Relaxed crystal structures

RbZnUTe3 (Cmcm), relaxed in r2SCAN:
{"group": "Cmcm", "cell": {"a": 4.503, "b": 16.261, "c": 12.051}, "sites": [["Rb", "4c", 0, 0.7465, 0.25], ["U", "4a", 0, 0, 0], ["Zn", "4c", 0, 0.4623, 0.25], ["Te", "8f", 0, 0.3717, 0.0681], ["Te", "4c", 0, 0.0631, 0.25]]}
